Relaxed structures: Imma BaAg2(112) on Im-3m W(110)

1 cell of BaAg2(112) on 8 of W(110), with [11-1] along [001]; the film is strained by +0.8% and +0.4% in the plane and −0.5% along its normal. The learned potential PET-MAD placed the film on the substrate, for up to three pairs of terminations. DFT then relaxed up to 6 Å on each side of the interface, with the rest of the substrate held and the rest of the film rigid, and the same atoms of each slab alone.

The interface (16 Ag, 8 Ba and 48 W atoms), relaxed in r2SCAN+rVV10:
72
Lattice="-3.6475 -5.1584 0 5.4713 -7.7376 0 0 0 38.4" pbc="T T F"
W -0.911 -9.024 7.606
W 1.825 -9.024 7.606
W -1.823 -6.445 7.606
W 0.913 -6.445 7.606
W 3.648 -6.445 7.606
W -2.735 -3.866 7.606
W 0.001 -3.866 7.606
W -0.911 -1.287 7.606
W 0.913 -10.315 9.757
W 0.001 -7.736 9.757
W 2.737 -7.736 9.757
W -3.646 -5.157 9.757
W -0.911 -5.157 9.757
W 1.825 -5.157 9.757
W -1.823 -2.578 9.757
W 0.913 -2.578 9.757
W 1.824 -9.027 11.985
W -1.824 -6.448 11.985
W 0.912 -6.448 11.985
W 3.647 -6.448 11.985
W -2.736 -3.869 11.985
W 0 -3.869 11.985
W 2.736 -3.869 11.985
W -0.912 -1.29 11.985
W 0.912 -10.318 14.218
W 3.646 -10.317 14.215
W 0 -7.739 14.216
W 2.733 -7.737 14.217
W 5.469 -7.738 14.216
W -0.91 -5.162 14.22
W 1.822 -5.158 14.216
W 0.908 -2.578 14.219
W 3.642 -6.45 16.443
W -1.825 -6.446 16.442
W -2.732 -3.875 16.439
W -0.006 -3.869 16.447
W 2.733 -3.865 16.436
W 1.826 -9.03 16.452
W 4.541 -9.018 16.47
W 0.921 -6.456 16.477
W 0.891 -10.336 18.597
W 0.003 -7.738 18.625
W -0.886 -5.179 18.645
W 1.814 -5.157 18.628
W -3.626 -5.138 18.617
W -1.835 -2.599 18.642
W 0.877 -2.561 18.596
W 2.751 -7.729 18.728
Ag 1.717 -9.137 20.898
Ag -0.867 -1.28 20.966
Ag 0.851 -6.426 21.099
Ag 3.713 -6.315 21.088
Ba 2.015 -3.383 21.556
Ba -2.006 -4.295 21.828
Ag 0.223 -1.656 23.607
Ba 2.58 -8.425 23.849
Ag -0.353 -6.41 23.919
Ag 1.637 -11.754 24.72
Ba 2.321 -4.602 24.936
Ag -0.996 -3.741 25.095
Ag 0.714 -7.282 26.515
Ba -2.566 -6.377 26.803
Ag 3.52 -6.914 26.999
Ba 2.559 -10.176 27.721
Ag 0.146 -4.47 27.656
Ag -0.738 -9.22 28.102
Ag 4.693 -7.726 29.53
Ba 1.4 -6.859 29.771
Ag -1.648 -4.73 29.845
Ag 0.489 -10.157 30.429
Ba 1.022 -2.756 30.671
Ag 3.205 -9.788 30.826

The strained slab of Imma BaAg2(112) alone (16 Ag and 8 Ba atoms), relaxed in r2SCAN+rVV10:
24
Lattice="-3.6475 -5.1584 0 5.4713 -7.7376 0 0 0 23.04" pbc="T T F"
Ag 1.948 -8.901 6.514
Ba -1.316 -8.237 6.628
Ag 4.654 -8.556 6.926
Ag 1.323 -6.234 7.49
Ba -1.724 -4.119 7.574
Ag 0.467 -10.975 7.816
Ag 0.417 -1.78 9.226
Ba 2.594 -8.534 9.624
Ag -0.471 -6.509 9.689
Ag 1.627 -11.787 10.342
Ba 2.241 -4.6 10.538
Ag -1.034 -3.704 10.821
Ag 0.691 -7.293 12.203
Ba -2.589 -6.387 12.491
Ag 3.497 -6.925 12.687
Ag 0.124 -4.48 13.344
Ba 2.536 -10.187 13.409
Ag -0.761 -9.23 13.791
Ag 4.67 -7.737 15.218
Ba 1.377 -6.869 15.459
Ag -1.671 -4.74 15.533
Ag 0.467 -10.167 16.117
Ba 0.999 -2.766 16.359
Ag 3.182 -9.798 16.515

The interface (16 Ag, 8 Ba and 48 W atoms), relaxed in r2SCAN+rVV10:
72
Lattice="-3.6475 -5.1584 0 5.4713 -7.7376 0 0 0 38.4" pbc="T T F"
W -0.911 -9.024 7.312
W 1.825 -9.024 7.312
W -1.823 -6.445 7.312
W 0.913 -6.445 7.312
W 3.648 -6.445 7.312
W -2.735 -3.866 7.312
W 0.001 -3.866 7.312
W -0.911 -1.287 7.312
W 0.913 -10.315 9.463
W 0.001 -7.736 9.463
W 2.737 -7.736 9.463
W -3.646 -5.157 9.463
W -0.911 -5.157 9.463
W 1.825 -5.157 9.463
W -1.823 -2.578 9.463
W 0.913 -2.578 9.463
W 1.824 -9.027 11.691
W -1.824 -6.448 11.691
W 0.912 -6.448 11.691
W 3.647 -6.448 11.691
W -2.736 -3.869 11.691
W 0 -3.869 11.691
W 2.736 -3.869 11.691
W -0.912 -1.29 11.691
W 0.911 -10.315 13.922
W -0.002 -7.736 13.927
W 2.736 -7.737 13.922
W 5.471 -7.737 13.922
W -0.912 -5.159 13.923
W 1.826 -5.161 13.928
W -1.822 -2.58 13.923
W 0.912 -2.579 13.922
W 1.821 -9.02 16.142
W -2.738 -3.873 16.146
W 0.011 -3.874 16.148
W -0.906 -1.292 16.148
W -1.832 -6.441 16.176
W 0.912 -6.446 16.157
W 3.654 -6.449 16.182
W 2.731 -3.87 16.159
W 0.911 -10.311 18.335
W 3.644 -10.316 18.279
W -0.025 -7.721 18.321
W 2.73 -7.743 18.324
W -0.885 -5.134 18.337
W -3.634 -5.165 18.402
W 1.847 -5.174 18.377
W 0.907 -2.613 18.35
Ag 4.477 -9.124 20.614
Ag -2.658 -3.767 20.628
Ag -1.715 -6.476 20.661
Ag 3.49 -6.404 20.743
Ba 1.165 -8.674 21.373
Ba 0.622 -4.194 21.737
Ag -0.773 -6.91 23.29
Ba 5.44 -7.769 23.39
Ag 2.333 -6.51 23.541
Ag -1.574 -2.716 24.898
Ba 0.618 -9.393 25.32
Ag 1.194 -2.327 25.454
Ag 3.271 -7.497 26.111
Ba 0.233 -5.476 26.237
Ag -3.055 -4.535 26.562
Ag -1.285 -8.157 27.917
Ba -0.941 -2.149 28.248
Ag 1.489 -7.769 28.384
Ag -1.853 -5.364 28.979
Ba 0.568 -11.059 29.206
Ag 0.941 -4.927 29.437
Ag 2.692 -8.587 30.78
Ba -0.618 -7.506 31.105
Ag -0.025 -0.691 31.075

The strained slab of Imma BaAg2(112) alone (16 Ag and 8 Ba atoms), relaxed in r2SCAN+rVV10:
24
Lattice="-3.6475 -5.1584 0 5.4713 -7.7376 0 0 0 24" pbc="T T F"
Ba 1.438 -7.429 6.646
Ag 4.502 -9.031 6.701
Ag -1.859 -6.273 6.979
Ag -0.116 -9.951 8.341
Ba 0.264 -3.801 8.54
Ag 2.682 -9.508 8.797
Ag -0.67 -7.112 9.363
Ba 1.743 -12.703 9.493
Ag 2.102 -6.734 9.847
Ag -1.586 -2.587 11.208
Ba 0.587 -9.395 11.539
Ag 1.199 -2.2 11.646
Ag 3.274 -7.479 12.348
Ba 0.236 -5.458 12.474
Ag -3.052 -4.517 12.799
Ag -1.282 -8.139 14.154
Ba -0.938 -2.131 14.485
Ag 1.493 -7.751 14.621
Ag -1.85 -5.346 15.216
Ba 0.571 -11.041 15.443
Ag 0.944 -4.909 15.674
Ag 2.695 -8.569 17.017
Ba -0.615 -7.488 17.342
Ag -0.022 -0.673 17.312

The interface (16 Ag, 8 Ba and 48 W atoms), relaxed in r2SCAN+rVV10:
72
Lattice="-3.6475 -5.1584 0 5.4713 -7.7376 0 0 0 38.4" pbc="T T F"
W -0.911 -9.024 7.05
W 1.825 -9.024 7.05
W -1.823 -6.445 7.05
W 0.913 -6.445 7.05
W 3.648 -6.445 7.05
W -2.735 -3.866 7.05
W 0.001 -3.866 7.05
W -0.911 -1.287 7.05
W 0.913 -10.315 9.201
W 0.001 -7.736 9.201
W 2.737 -7.736 9.201
W -3.646 -5.157 9.201
W -0.911 -5.157 9.201
W 1.825 -5.157 9.201
W -1.823 -2.578 9.201
W 0.913 -2.578 9.201
W 1.824 -9.027 11.429
W -1.824 -6.448 11.429
W 0.912 -6.448 11.429
W 3.647 -6.448 11.429
W -2.736 -3.869 11.429
W 0 -3.869 11.429
W 2.736 -3.869 11.429
W -0.912 -1.29 11.429
W 0.913 -10.32 13.659
W 3.646 -10.316 13.665
W 0.002 -7.741 13.662
W 2.736 -7.74 13.659
W -0.914 -5.158 13.658
W 1.821 -5.158 13.66
W 0.908 -2.579 13.658
W 0 -0.002 13.665
W 1.838 -9.041 15.915
W 4.555 -9.027 15.912
W -1.827 -6.451 15.878
W 0.91 -6.455 15.883
W 3.647 -6.452 15.881
W -2.734 -3.871 15.901
W -0.021 -3.86 15.908
W 2.732 -3.868 15.876
W 0.903 -10.325 18.05
W 1.794 -5.142 18.028
W 1.84 -12.859 18.094
W 0.018 -7.76 18.055
W 2.743 -7.761 18.074
W -0.92 -5.194 18.059
W 0.903 -2.546 18.055
W -1.844 -2.627 18.196
Ag 0.042 -3.957 20.328
Ag 1.722 -9.061 20.48
Ag -0.84 -1.235 20.53
Ba 2.909 -6.084 20.922
Ba -1.139 -7.055 21.158
Ba -2.364 -3.575 22.675
Ag 0.872 -4.493 22.913
Ag 0.307 -9.223 23.233
Ag 0.314 -1.708 23.732
Ba 2.927 -7.493 24.167
Ag -0.435 -6.562 24.349
Ag 1.331 -10.16 25.71
Ba 1.696 -4.101 26.01
Ag -1.343 -2.061 26.181
Ag 0.757 -7.348 26.858
Ba -2.305 -5.319 26.892
Ag 3.512 -6.935 27.315
Ag -0.157 -2.887 28.715
Ba 2.009 -9.744 29.03
Ag -1.042 -7.581 29.035
Ag 4.794 -7.916 29.586
Ba 1.693 -5.646 30.009
Ag -1.616 -4.939 30.005
Ag 0.077 -8.331 31.439

The strained slab of Imma BaAg2(112) alone (16 Ag and 8 Ba atoms), relaxed in r2SCAN+rVV10:
24
Lattice="-3.6475 -5.1584 0 5.4713 -7.7376 0 0 0 25.6" pbc="T T F"
Ba 3.183 -5.904 7.142
Ag -0.045 -3.737 7.364
Ag 1.913 -8.849 8.072
Ba -1.04 -7.002 8.055
Ag -0.769 -1.116 8.37
Ag 1.086 -4.719 9.705
Ba -2.268 -3.711 9.981
Ag 0.178 -9.411 10.201
Ag 0.469 -1.826 10.834
Ba 2.887 -7.503 11.053
Ag -0.381 -6.609 11.301
Ag 1.35 -10.223 12.68
Ba 1.716 -4.164 12.979
Ag -1.324 -2.124 13.151
Ag 0.776 -7.411 13.828
Ba -2.286 -5.382 13.861
Ag 3.532 -6.998 14.285
Ag -0.138 -2.95 15.685
Ba 2.028 -9.807 16
Ag -1.022 -7.644 16.005
Ag 4.813 -7.979 16.556
Ba 1.713 -5.709 16.979
Ag -1.597 -5.002 16.974
Ag 0.096 -8.394 18.409
